Relaxed surfaces of ZnCu3Be8 (R3m)

Miller indices refer to the conventional cell with roughly a = 4.2 Å, c = 20.8 Å. A slab's termination, or an adsorbate's site, needn't be the most stable one. Unless it was free, the lattice is the bulk crystal's, which may come from another functional.

A (0001) slab with Cl added as an adsorbate (48 Be, 1 Cl, 18 Cu and 6 Zn atoms), relaxed in r2SCAN with the first 36 atoms held:
73
Lattice="0 7.3599 0 -6.3739 3.6799 0 0 0 26.6817" pbc="T T F"
Zn 0 0 5.942
Zn -2.125 3.68 5.942
Zn -4.249 7.36 5.942
Be -4.249 2.453 6.22
Be 0 2.453 6.22
Be -2.125 6.133 6.22
Cu -2.125 1.227 6.725
Cu -4.249 4.907 6.725
Cu 0 4.907 6.725
Be 0 1.245 8.012
Be -5.295 3.057 8.012
Be -3.203 3.057 8.012
Be -1.046 3.057 8.012
Be -2.125 4.925 8.012
Be -5.328 6.737 8.012
Be -3.171 6.737 8.012
Be -1.079 6.737 8.012
Be -4.249 8.605 8.012
Cu -2.125 1.227 9.306
Cu -4.249 4.907 9.306
Cu 0 4.907 9.306
Be 0 0 9.718
Be -2.125 3.68 9.718
Be -4.249 7.36 9.718
Cu -4.249 2.453 10.152
Cu 0 2.453 10.152
Cu -2.125 6.133 10.152
Be -1.065 0.615 11.423
Be -2.125 2.45 11.423
Be -5.309 4.295 11.423
Be -3.19 4.295 11.423
Be -1.06 4.295 11.423
Be -4.249 6.13 11.423
Be 0 6.13 11.423
Be -5.314 7.975 11.423
Be -3.184 7.975 11.423
Zn 0 2.449 12.768
Zn -4.253 2.455 12.768
Zn -2.121 6.135 12.768
Be -2.124 1.226 13.195
Be -4.25 4.906 13.195
Be 0 4.907 13.195
Cu -2.125 3.68 13.63
Cu -4.249 7.36 13.63
Cu 0 0 13.662
Be -3.174 1.833 14.958
Be -1.07 1.836 14.959
Be -4.249 3.689 14.959
Be 0 3.694 14.958
Be -5.304 5.516 14.959
Be -3.199 5.513 14.958
Be -1.055 5.515 14.959
Be -2.125 7.369 14.959
Be -5.319 9.195 14.959
Cu -2.125 3.68 16.185
Cu -4.249 7.36 16.185
Cu 0 0 16.299
Be -4.233 2.444 16.674
Be 0 2.472 16.674
Be -2.141 6.124 16.674
Cu -2.113 1.22 17.141
Cu -4.26 4.9 17.141
Cu 0 4.92 17.141
Be -3.111 3.043 18.326
Be -1.08 3.145 18.326
Be -2.183 4.852 18.326
Be -3.263 6.723 18.326
Be -5.294 6.824 18.326
Be -4.191 8.532 18.326
Be 0 1.274 18.35
Be -5.271 3.043 18.35
Be -1.103 6.723 18.35
Cl 0 0 19.992

A (0001) slab with Cl added as an adsorbate (48 Be, 1 Cl, 18 Cu and 6 Zn atoms), relaxed in r2SCAN with the first 36 atoms held:
73
Lattice="0 7.3599 0 -6.3739 3.6799 0 0 0 26.6817" pbc="T T F"
Zn 0 0 5.942
Zn -2.125 3.68 5.942
Zn -4.249 7.36 5.942
Be -4.249 2.453 6.22
Be 0 2.453 6.22
Be -2.125 6.133 6.22
Cu -2.125 1.227 6.725
Cu -4.249 4.907 6.725
Cu 0 4.907 6.725
Be 0 1.245 8.012
Be -5.295 3.057 8.012
Be -3.203 3.057 8.012
Be -1.046 3.057 8.012
Be -2.125 4.925 8.012
Be -5.328 6.737 8.012
Be -3.171 6.737 8.012
Be -1.079 6.737 8.012
Be -4.249 8.605 8.012
Cu -2.125 1.227 9.306
Cu -4.249 4.907 9.306
Cu 0 4.907 9.306
Be 0 0 9.718
Be -2.125 3.68 9.718
Be -4.249 7.36 9.718
Cu -4.249 2.453 10.152
Cu 0 2.453 10.152
Cu -2.125 6.133 10.152
Be -1.065 0.615 11.423
Be -2.125 2.45 11.423
Be -5.309 4.295 11.423
Be -3.19 4.295 11.423
Be -1.06 4.295 11.423
Be -4.249 6.13 11.423
Be 0 6.13 11.423
Be -5.314 7.975 11.423
Be -3.184 7.975 11.423
Zn -4.249 2.453 12.753
Zn 0 2.453 12.782
Zn -2.125 6.133 12.753
Be -2.117 1.231 13.203
Be -4.257 4.911 13.203
Be 0 4.898 13.203
Cu -2.131 3.683 13.617
Cu -4.243 7.363 13.617
Cu 0 7.353 13.617
Be -3.171 1.841 14.958
Be -1.066 1.838 14.987
Be -4.259 3.693 14.958
Be 0 3.684 14.987
Be -5.308 5.518 14.987
Be -3.203 5.521 14.958
Be -1.055 5.505 14.958
Be -2.115 7.373 14.958
Be -5.319 9.185 14.958
Cu -2.15 3.695 16.185
Cu 0 7.331 16.185
Cu -4.224 7.375 16.185
Be -4.249 2.453 16.652
Be 0 2.453 16.746
Be -2.125 6.133 16.652
Cu -2.097 1.242 17.162
Cu -4.276 4.922 17.162
Cu 0 4.875 17.162
Be -3.186 3.114 18.301
Be -2.165 4.883 18.301
Be -1.021 6.724 18.301
Be -3.188 6.793 18.301
Be -4.209 8.563 18.301
Be -5.352 10.404 18.301
Be 0 1.166 18.47
Be -1.115 3.097 18.47
Be -5.259 6.777 18.47
Cl 0 2.453 20.147

A (0001) slab with OH added as an adsorbate (48 Be, 18 Cu, 1 H, 1 O and 6 Zn atoms), relaxed in r2SCAN with the first 36 atoms held:
74
Lattice="0 7.3599 0 -6.3739 3.6799 0 0 0 26.6817" pbc="T T F"
Zn 0 0 5.942
Zn -2.125 3.68 5.942
Zn -4.249 7.36 5.942
Be -4.249 2.453 6.22
Be 0 2.453 6.22
Be -2.125 6.133 6.22
Cu -2.125 1.227 6.725
Cu -4.249 4.907 6.725
Cu 0 4.907 6.725
Be 0 1.245 8.012
Be -5.295 3.057 8.012
Be -3.203 3.057 8.012
Be -1.046 3.057 8.012
Be -2.125 4.925 8.012
Be -5.328 6.737 8.012
Be -3.171 6.737 8.012
Be -1.079 6.737 8.012
Be -4.249 8.605 8.012
Cu -2.125 1.227 9.306
Cu -4.249 4.907 9.306
Cu 0 4.907 9.306
Be 0 0 9.718
Be -2.125 3.68 9.718
Be -4.249 7.36 9.718
Cu -4.249 2.453 10.152
Cu 0 2.453 10.152
Cu -2.125 6.133 10.152
Be -1.065 0.615 11.423
Be -2.125 2.45 11.423
Be -5.309 4.295 11.423
Be -3.19 4.295 11.423
Be -1.06 4.295 11.423
Be -4.249 6.13 11.423
Be 0 6.13 11.423
Be -5.314 7.975 11.423
Be -3.184 7.975 11.423
Zn -4.248 2.452 12.774
Zn 0 2.455 12.774
Zn -2.127 6.132 12.774
Be -2.124 1.227 13.193
Be -4.249 4.906 13.193
Be -0.001 4.907 13.193
Cu 0 0 13.623
Cu -2.125 3.68 13.649
Cu -4.249 7.36 13.652
Be -1.071 1.839 14.965
Be -4.246 3.688 14.966
Be -5.313 5.513 14.961
Be -3.204 5.519 14.964
Be -1.057 5.513 14.965
Be -6.367 7.376 14.965
Be -2.118 7.362 14.962
Be -5.317 9.205 14.961
Be -3.177 9.186 14.965
Cu 0 0.001 16.183
Cu -2.125 3.68 16.254
Cu -4.249 7.36 16.258
Be -4.211 2.442 16.728
Be -0.013 2.491 16.727
Be -2.152 6.103 16.727
Cu -4.313 4.907 17.017
Cu -2.093 8.531 17.017
Cu -6.342 8.643 17.016
Be -6.191 4.865 18.367
Be -1.116 6.926 18.367
Be -5.439 10.29 18.369
Be -1.379 2.71 18.491
Be -3.338 3.521 18.493
Be -1.655 4.812 18.492
Be -3.324 6.286 18.493
Be -5.64 7.098 18.492
Be -3.774 8.702 18.499
O -4.247 7.363 19.392
H -4.251 7.36 20.355

A (0001) slab with OH added as an adsorbate (48 Be, 18 Cu, 1 H, 1 O and 6 Zn atoms), relaxed in r2SCAN with the first 36 atoms held:
74
Lattice="0 7.3599 0 -6.3739 3.6799 0 0 0 26.6817" pbc="T T F"
Zn 0 0 5.942
Zn -2.125 3.68 5.942
Zn -4.249 7.36 5.942
Be -4.249 2.453 6.22
Be 0 2.453 6.22
Be -2.125 6.133 6.22
Cu -2.125 1.227 6.725
Cu -4.249 4.907 6.725
Cu 0 4.907 6.725
Be 0 1.245 8.012
Be -5.295 3.057 8.012
Be -3.203 3.057 8.012
Be -1.046 3.057 8.012
Be -2.125 4.925 8.012
Be -5.328 6.737 8.012
Be -3.171 6.737 8.012
Be -1.079 6.737 8.012
Be -4.249 8.605 8.012
Cu -2.125 1.227 9.306
Cu -4.249 4.907 9.306
Cu 0 4.907 9.306
Be 0 0 9.718
Be -2.125 3.68 9.718
Be -4.249 7.36 9.718
Cu -4.249 2.453 10.152
Cu 0 2.453 10.152
Cu -2.125 6.133 10.152
Be -1.065 0.615 11.423
Be -2.125 2.45 11.423
Be -5.309 4.295 11.423
Be -3.19 4.295 11.423
Be -1.06 4.295 11.423
Be -4.249 6.13 11.423
Be 0 6.13 11.423
Be -5.314 7.975 11.423
Be -3.184 7.975 11.423
Zn -4.25 2.454 12.76
Zn -0.001 2.454 12.777
Zn -2.125 6.134 12.76
Be -2.12 1.23 13.202
Be -4.255 4.91 13.202
Be -0.001 4.901 13.202
Cu -2.13 3.683 13.623
Cu -4.245 7.363 13.623
Cu -0.001 7.355 13.623
Be -3.173 1.842 14.964
Be -1.068 1.839 14.975
Be -4.259 3.694 14.964
Be -0.002 3.686 14.976
Be -5.309 5.519 14.975
Be -3.203 5.522 14.964
Be -1.057 5.508 14.964
Be -2.118 7.374 14.964
Be -5.32 9.188 14.964
Cu -2.149 3.694 16.199
Cu -0.002 7.336 16.199
Cu -4.229 7.375 16.199
Be -4.251 2.455 16.67
Be -0.002 2.455 16.707
Be -2.126 6.135 16.67
Cu -2.103 1.242 17.153
Cu -4.275 4.922 17.153
Cu -0.002 4.881 17.154
Be -3.194 3.118 18.339
Be -2.175 4.888 18.339
Be -1.023 6.719 18.339
Be -3.184 6.799 18.337
Be -4.206 8.568 18.338
Be -5.355 10.401 18.337
Be -0.004 1.167 18.486
Be -1.119 3.102 18.484
Be -5.259 6.78 18.485
O -0.003 2.457 19.535
H -0.003 2.457 20.497

A (0001) slab (48 Be, 18 Cu and 6 Zn atoms), relaxed in r2SCAN with the first 36 atoms held:
72
Lattice="0 7.3599 0 -6.3739 3.6799 0 0 0 26.6817" pbc="T T F"
Zn 0 0 5.942
Zn -2.125 3.68 5.942
Zn -4.249 7.36 5.942
Be -4.249 2.453 6.22
Be 0 2.453 6.22
Be -2.125 6.133 6.22
Cu -2.125 1.227 6.725
Cu -4.249 4.907 6.725
Cu 0 4.907 6.725
Be 0 1.245 8.012
Be -5.295 3.057 8.012
Be -3.203 3.057 8.012
Be -1.046 3.057 8.012
Be -2.125 4.925 8.012
Be -5.328 6.737 8.012
Be -3.171 6.737 8.012
Be -1.079 6.737 8.012
Be -4.249 8.605 8.012
Cu -2.125 1.227 9.306
Cu -4.249 4.907 9.306
Cu 0 4.907 9.306
Be 0 0 9.718
Be -2.125 3.68 9.718
Be -4.249 7.36 9.718
Cu -4.249 2.453 10.152
Cu 0 2.453 10.152
Cu -2.125 6.133 10.152
Be -1.065 0.615 11.423
Be -2.125 2.45 11.423
Be -5.309 4.295 11.423
Be -3.19 4.295 11.423
Be -1.06 4.295 11.423
Be -4.249 6.13 11.423
Be 0 6.13 11.423
Be -5.314 7.975 11.423
Be -3.184 7.975 11.423
Zn -4.249 2.453 12.761
Zn 0 2.453 12.761
Zn -2.125 6.133 12.761
Be -2.125 1.227 13.197
Be -4.249 4.907 13.197
Be 0 4.906 13.197
Cu 0 0 13.629
Cu -2.125 3.68 13.629
Cu -4.249 7.36 13.629
Be -3.179 1.835 14.959
Be -1.071 1.835 14.959
Be -4.249 3.69 14.959
Be 0 3.689 14.959
Be -5.303 5.515 14.96
Be -3.195 5.515 14.959
Be -1.054 5.515 14.959
Be -2.125 7.37 14.96
Be -5.32 9.195 14.96
Cu 0 0 16.191
Cu -2.125 3.68 16.191
Cu -4.249 7.36 16.192
Be -4.249 2.453 16.681
Be 0 2.453 16.681
Be -2.125 6.133 16.681
Cu -2.125 1.227 17.143
Cu -4.249 4.906 17.143
Cu 0 4.906 17.143
Be -3.155 3.093 18.339
Be -1.102 3.081 18.339
Be -6.367 4.866 18.339
Be -2.118 4.865 18.339
Be -5.28 6.772 18.34
Be -3.226 6.761 18.339
Be -1.031 6.773 18.339
Be -4.243 8.546 18.34
Be -5.351 10.44 18.339
